Relaxed surfaces of Y2Pb3Si3O12 (P63/m)

Miller indices refer to the conventional cell with roughly a = 9.7 Å, c = 6.8 Å. A slab's termination, or an adsorbate's site, needn't be the most stable one. Unless it was free, the lattice is the bulk crystal's, which may come from another functional.

A (10-11) slab (48 O, 12 Pb, 12 Si and 8 Y atoms), relaxed in r2SCAN with the first 36 atoms held:
80
Lattice="9.7402 0 0 4.8701 10.8444 0 0 0 26.6688" pbc="T T F"
O 4.412 6.291 11.252
Si 7.535 0.639 11.438
O 3.249 0.709 11.381
O 12.003 8.029 11.555
Y 4.87 8.636 11.597
O 8.823 9.105 11.652
Si 5.772 5.553 11.848
O 6.033 0.092 11.88
O 7.477 2.206 11.878
Pb 12.128 5.484 11.904
O 13.593 10.638 12.12
Si 7.978 10.268 12.42
Y 4.87 2.12 12.481
O 6.56 6.793 12.554
O 6.443 9.89 12.725
O 5.426 4.33 12.837
O 10.658 2.075 12.951
Pb 10.789 9.169 13.307
Pb 8.692 3.68 13.361
O 8.823 10.775 13.718
O 4.314 8.52 13.832
O 3.298 2.96 13.944
O 3.181 6.057 14.115
Si 1.763 2.581 14.249
Y 4.87 10.729 14.188
O 5.887 2.211 14.548
O 8.577 1.913 14.789
Si 3.968 7.297 14.82
Pb 7.353 7.365 14.765
O 12.003 10.643 14.79
O 10.658 3.744 15.017
Y 4.87 4.213 15.071
O 7.477 4.82 15.114
Si 7.075 1.366 15.231
O 1.621 1.296 15.287
O 5.328 6.558 15.417
O 5.677 8.093 7.663
Pb 13.511 10.292 8.139
O 4.533 4.27 8.585
O 3.278 1.728 8.824
Si 6.503 8.955 8.752
O 8.101 9.188 8.771
Y 4.617 6.435 8.945
O 5.757 10.365 9.172
O 10.847 8.999 9.294
O 12.102 6.488 9.398
Si 4.051 3.015 9.463
Pb 7.322 3.148 9.64
O 13.461 8.592 9.562
Y 9.487 10.642 9.719
O 7.656 0.635 9.808
Si 11.94 8.019 9.922
O 5.376 2.223 10.113
O 6.316 7.912 10.063
Pb 1.472 1.742 10.394
O 6.613 5.117 10.523
Pb 8.364 7.197 10.516
O 3.22 3.437 10.832
O 6.52 9.412 15.837
O 12.867 7.732 16.146
Pb 11.117 5.652 16.152
Pb 3.398 0.262 16.275
O 3.424 4.938 16.605
O 14.104 10.626 16.555
Si 7.541 4.83 16.746
O 6.955 1.37 16.861
Y 9.994 2.207 16.95
Pb 12.158 9.701 17.028
O 6.02 4.257 17.107
Si 5.69 9.834 17.206
O 7.379 6.361 17.271
O 8.633 3.85 17.374
O 3.983 2.484 17.497
Y 5.123 6.414 17.724
O 1.592 0.277 17.845
O 11.38 3.661 17.898
Si 3.238 3.894 17.917
O 5.207 8.579 18.084
Pb 5.969 2.557 18.53
O 4.063 4.756 19.006

A (0001) slab (48 O, 12 Pb, 12 Si and 8 Y atoms), relaxed in r2SCAN with the first 32 atoms held:
80
Lattice="9.7402 0 0 -4.8701 8.4353 0 0 0 29.0078" pbc="T T F"
Pb 2.388 0.168 12.8
Si 5.772 0.256 12.8
O 4.412 1.205 12.8
Pb 8.401 1.984 12.8
O 6.491 3.219 12.8
Si 2.205 3.309 12.8
O 3.707 4.012 12.8
O 1.017 4.395 12.8
Si 6.633 4.871 12.8
O -1.573 5.357 12.8
Pb 3.822 6.284 12.8
O 0.556 7.119 12.8
O 6.56 0.777 14.128
O 2.263 2.366 14.128
O 5.788 5.293 14.128
Y 4.87 2.812 14.543
Y 0 5.624 14.465
O -0.918 3.143 14.88
O 2.607 6.069 14.88
O -1.69 7.659 14.88
O 4.314 1.317 16.208
Pb 1.048 2.152 16.208
O 6.443 3.078 16.208
Si -1.763 3.564 16.208
O 3.853 4.04 16.208
O 1.163 4.423 16.208
Si 2.665 5.127 16.208
O -1.621 5.217 16.208
Pb -3.531 6.452 16.208
O 0.458 7.231 16.208
Si -0.902 8.18 16.208
Pb 2.482 8.267 16.208
O -0.791 3.536 7.9
Y 0 5.624 7.946
O 2.204 5.982 7.9
O -1.413 7.353 7.9
Si -1.611 3.449 9.306
Si 2.688 5.316 9.306
Si -1.078 8.105 9.306
Pb 7.085 0.021 9.398
O 4.211 1.206 9.417
Pb 1.346 2.289 9.398
O 6.59 3.044 9.417
O 3.809 4.185 9.417
Pb 6.18 6.125 9.398
O 1.239 4.569 9.714
O -1.533 5.078 9.714
O 0.294 7.223 9.714
O -0.722 2.615 10.411
O 2.967 6.503 10.411
O -2.245 7.753 10.411
Y 4.87 2.812 10.748
Y 0 5.624 11.24
O 6.638 0.73 11.503
O 2.184 2.321 11.503
O 5.789 5.384 11.503
O -0.918 3.052 17.504
O 2.686 6.114 17.504
O -1.768 7.705 17.504
Y 4.87 2.812 17.768
Y 0 5.624 18.26
O 7.115 0.682 18.597
O 1.903 1.933 18.597
O 5.592 5.82 18.597
O 4.576 1.212 19.293
O 6.403 3.357 19.293
O 3.632 3.866 19.293
Pb -1.31 2.311 19.61
O 1.061 4.25 19.591
O -1.72 5.391 19.591
Pb 3.524 6.146 19.61
O 0.659 7.229 19.591
Pb -2.214 8.414 19.61
Si 5.948 0.33 19.702
Si 2.182 3.119 19.702
Si 6.481 4.986 19.702
O 6.283 1.082 21.107
O 2.666 2.453 21.107
Y 4.87 2.812 21.062
O 5.662 4.9 21.107

A (11-22) slab (96 O, 24 Pb, 24 Si and 16 Y atoms), relaxed in r2SCAN with the first 70 atoms held:
160
Lattice="11.8878 0 0 0 16.8706 0 0 0 28.8417" pbc="T T F"
Si 0.384 4.871 12.014
O 0.268 3.219 12.096
O 6.172 11.513 12.123
Pb 5.981 14.887 12.257
O 8.251 16.094 12.29
Pb 5.743 2.152 12.424
O 5.837 4.423 12.358
O 11.661 12.83 12.442
Si 11.567 0.256 12.508
O 3.371 3.143 12.463
O 7.781 6.069 12.618
O 11.283 15.554 12.706
O 5.259 7.231 12.762
O 1.556 10.801 12.816
O 2.738 7.659 12.905
O 1.086 0.777 13.144
O 2.268 14.505 13.234
O 10.453 1.205 13.287
O 4.429 9.752 13.343
O 7.93 2.366 13.431
Si 4.145 8.18 13.542
O 0.453 5.293 13.587
Pb 9.969 6.284 13.626
O 4.051 12.476 13.608
O 9.875 4.012 13.692
O 7.46 9.212 13.76
Pb 9.73 10.419 13.793
O 9.539 13.792 13.926
Si 3.44 3.564 14.035
O 3.556 5.217 13.954
O 6.828 13.728 14.203
Si 3.077 13.562 14.289
Pb 8.794 0.168 14.448
Y 5.839 11.247 14.389
Y 11.782 14.059 14.389
Pb 2.928 16.703 14.394
Y 11.827 2.812 14.453
Y 5.883 5.624 14.453
O 4.893 3.143 14.639
Si 8.644 3.309 14.553
Si 8.282 13.306 14.806
O 2.182 3.078 14.915
O 8.166 11.654 14.888
Pb 1.991 6.452 15.049
O 4.261 7.659 15.082
O 7.671 4.395 15.234
Pb 1.753 10.587 15.216
O 1.846 12.859 15.15
Si 7.577 8.691 15.3
O 11.268 11.578 15.255
O 3.791 14.505 15.41
O 7.293 7.119 15.498
O 9.453 2.366 15.608
O 1.269 15.666 15.554
O 10.636 16.094 15.697
O 8.983 9.212 15.936
O 10.166 6.069 16.026
O 0.438 1.317 16.135
O 6.462 9.64 16.079
O 3.94 10.801 16.223
Si 0.154 16.615 16.334
O 0.06 4.04 16.4
O 8.351 13.728 16.379
Pb 5.979 14.719 16.418
O 5.885 12.447 16.484
O 3.47 0.777 16.552
Pb 5.74 1.984 16.585
O 5.549 5.357 16.718
O 11.453 13.652 16.746
Si 11.337 11.999 16.827
O 9.773 14.197 7.673
O 3.061 9.58 8.107
O 11.875 12.261 8.122
Pb 5.84 10.57 8.202
O 5.782 13.707 8.364
Si 10.937 13.504 8.569
O 2.964 13.632 8.62
Y 1.975 11.502 8.823
Pb 10.946 16.64 8.885
Y 7.838 14.133 8.97
Si 4.467 13.357 9.203
O 11.871 14.655 9.315
O 4.35 11.706 9.408
Si 3.579 8.878 9.474
O 7.357 11.59 9.612
O 5.185 9.087 9.736
Pb 9.932 10.689 9.699
O 9.942 12.905 9.793
O 3.132 7.4 9.994
O 9.365 15.624 10.056
O 6.887 16.016 10.057
O 6.129 6.108 10.507
O 8.682 1.279 10.569
O 2.727 9.833 10.56
Pb 2.121 14.729 10.64
O 0.045 10.746 10.663
Si 8.22 16.637 10.745
O 7.975 4.044 10.828
O 4.447 13.848 10.779
O 11.628 0.654 10.922
O 1.924 12.487 10.9
Pb 1.833 2 11.173
O 1.733 5.29 11.234
Si 7.432 11.914 11.211
O 7.598 13.568 11.241
Pb 1.252 8.285 11.332
O 10.814 5.244 11.428
Si 7.034 5.151 11.464
Y 3.849 5.855 11.5
Pb 6.914 8.135 11.473
Y 9.637 2.997 11.592
Y 3.887 11.348 11.709
O 8.867 11.336 11.735
Y 9.848 14.091 11.729
Si 0.735 11.715 11.782
Y 1.873 2.779 17.113
Si 10.987 5.156 17.06
O 2.855 5.535 17.106
Y 7.835 5.522 17.132
Y 2.084 13.874 17.25
Y 7.873 11.016 17.342
Pb 4.807 8.736 17.368
O 0.908 11.627 17.414
Si 4.687 11.72 17.378
Pb 10.47 8.585 17.509
O 4.123 3.303 17.601
Si 4.289 4.957 17.63
O 9.989 11.581 17.608
Pb 9.889 14.871 17.669
O 9.797 4.384 17.942
O 0.093 16.217 17.92
O 3.746 12.826 18.014
Si 3.501 0.233 18.097
O 7.275 3.023 18.063
Pb 9.601 2.142 18.202
O 11.676 6.125 18.179
O 8.995 7.038 18.281
O 5.593 10.763 18.334
O 3.039 15.591 18.273
O 4.834 0.855 18.785
O 2.356 1.247 18.786
O 8.59 9.47 18.847
O 1.779 3.965 19.049
Pb 1.789 6.181 19.143
O 6.536 7.784 19.105
O 4.364 5.281 19.23
O 7.371 5.165 19.434
Si 8.142 7.992 19.367
O 11.738 2.215 19.527
Si 7.254 3.514 19.638
Y 3.883 2.738 19.872
Pb 0.775 0.231 19.956
Y 9.747 5.369 20.019
O 8.758 3.239 20.222
Si 0.785 3.367 20.272
O 5.94 3.164 20.478
Pb 5.882 6.3 20.639
O 11.735 4.609 20.72
O 8.661 7.29 20.735
O 1.948 2.674 21.169

A (10-12) slab (96 O, 24 Pb, 24 Si and 16 Y atoms), relaxed in r2SCAN with the first 74 atoms held:
160
Lattice="9.7402 0 0 0 18.1952 0 0 0 29.819" pbc="T T F"
O 2.263 5.882 12.095
O 5.426 1.97 12.243
O 0.458 11.172 12.201
Y 0 15.519 12.241
Y 4.87 6.451 12.312
O 8.823 6.884 12.501
Pb 6.209 10.449 12.493
Pb 8.692 1.196 12.556
O 6.56 4.409 12.69
O 7.133 15.261 12.792
O 3.298 0.337 12.903
Si 2.665 9.221 12.989
O 8.119 9.304 12.956
Si 1.763 18.081 13.085
O 1.163 8.569 13.253
O 8.051 12.066 13.272
O 5.887 17.64 13.263
O 3.853 8.214 13.396
O 1.69 13.788 13.387
O 8.577 17.285 13.407
Si 7.978 7.772 13.574
O 1.621 16.549 13.704
Si 7.075 16.633 13.67
O 6.443 7.321 13.757
O 2.607 10.592 13.868
O 3.181 3.25 13.969
Pb 1.048 6.462 14.104
O 0.918 0.774 14.158
Pb 3.531 15.404 14.166
Y 4.87 1.208 14.347
O 4.314 5.688 14.416
Y 0 10.334 14.419
O 9.282 14.682 14.458
O 7.477 1.776 14.564
Pb 7.258 13.721 14.847
Si 0.902 13.802 14.814
O 5.788 10.153 14.855
Si 3.968 4.23 15.005
Pb 7.353 4.312 14.972
O 8.823 7.879 14.964
O 7.133 16.256 15.255
O 5.328 3.35 15.361
Y 4.87 7.698 15.4
O 0.556 12.344 15.403
Y 0 16.825 15.472
Pb 1.339 2.628 15.653
Pb 3.822 11.57 15.715
O 3.953 17.258 15.661
O 1.69 14.782 15.85
O 2.263 7.44 15.951
Si 7.535 1.4 16.149
O 3.249 1.483 16.115
O 8.168 10.711 16.062
Si 6.633 10.26 16.245
O 6.033 0.747 16.412
O 3.181 4.245 16.432
O 1.017 9.819 16.423
O 6.56 5.966 16.547
O 8.723 0.392 16.556
O 3.707 9.464 16.566
Si 3.107 18.146 16.734
Si 2.205 8.811 16.83
O 6.491 8.728 16.863
O 1.573 17.695 16.916
O 7.477 2.771 17.027
O 8.051 13.624 17.129
Pb 8.401 7.583 17.326
O 5.788 11.148 17.318
Pb 5.918 16.836 17.263
Y 0 11.581 17.507
Y 4.87 2.513 17.578
O 4.412 6.86 17.618
O 9.185 16.062 17.576
O 2.607 12.15 17.724
O 3.597 0.504 7.563
O 4.468 3.176 8.141
O 7.157 17.246 8.127
Y 4.933 17.049 8.287
O 5.691 7.112 8.398
Si 3.95 1.719 8.59
Pb 7.188 1.962 8.649
Y 4.639 5.151 9.131
O 4.118 15.082 9.079
O 5.276 0.963 9.327
Pb 1.364 0.006 9.443
Pb 3.745 9.109 9.525
O 2.333 5.001 9.622
Si 6.469 7.61 9.722
Si 7.635 17.187 9.686
O 2.808 1.775 9.781
O 8.075 7.855 9.82
O 3.306 17.209 10.075
O 7.989 0.518 10.202
O 6.685 3.408 10.246
O 0.98 7.359 10.222
O 3.675 7.003 10.3
O 8.658 16.141 10.323
O 6.138 16.749 10.324
Si 3.284 15.562 10.399
Si 2.176 6.349 10.53
Pb 8.542 5.651 10.649
O 6.313 6.208 10.633
O 5.696 8.789 10.573
O 8.068 10.995 10.829
Pb 6.256 14.54 10.839
O 1.79 15.117 10.759
O 4.44 4.254 11.242
Y 9.574 9.016 11.163
Y 4.845 0.036 11.351
O 2.648 9.581 11.385
O 9.372 13.452 11.375
Pb 2.028 12.664 11.507
Si 5.841 3.436 11.64
Pb 2.34 3.461 11.552
O 4.233 15.337 11.728
O 0.929 18.064 11.689
Si 8.824 12.008 11.834
Si 5.786 6.024 17.985
O 0.637 2.695 18.091
O 3.941 18.163 18.13
Si 8.769 14.596 18.179
Pb 2.842 5.369 18.312
Pb 2.53 14.571 18.267
O 5.238 4.58 18.444
O 2.222 8.451 18.434
Y 0.025 17.996 18.468
O 0.43 13.778 18.577
Y 5.037 9.016 18.656
Pb 8.354 3.492 18.98
O 6.542 7.038 18.99
O 3.08 2.916 19.06
O 8.915 9.243 19.246
O 8.297 11.824 19.186
Pb 6.069 12.381 19.17
Si 2.694 11.683 19.289
Si 1.586 2.47 19.42
O 8.473 1.283 19.495
O 5.953 1.891 19.496
O 1.195 11.029 19.519
O 3.89 10.673 19.597
O 7.925 14.624 19.573
O 6.621 17.514 19.617
O 1.564 0.824 19.744
O 6.535 10.177 19.999
O 2.062 16.257 20.038
Si 6.975 0.845 20.133
Si 8.141 10.422 20.097
O 2.537 13.031 20.197
Pb 1.125 8.923 20.294
Pb 3.507 18.027 20.376
O 9.334 17.069 20.492
O 0.752 2.95 20.74
Y 0.231 12.881 20.688
Pb 7.422 16.07 21.17
Si 0.92 16.314 21.229
O 8.919 10.92 21.421
Y 9.677 0.983 21.532
O 7.454 0.786 21.692
O 0.402 14.857 21.678
O 1.274 17.528 22.256
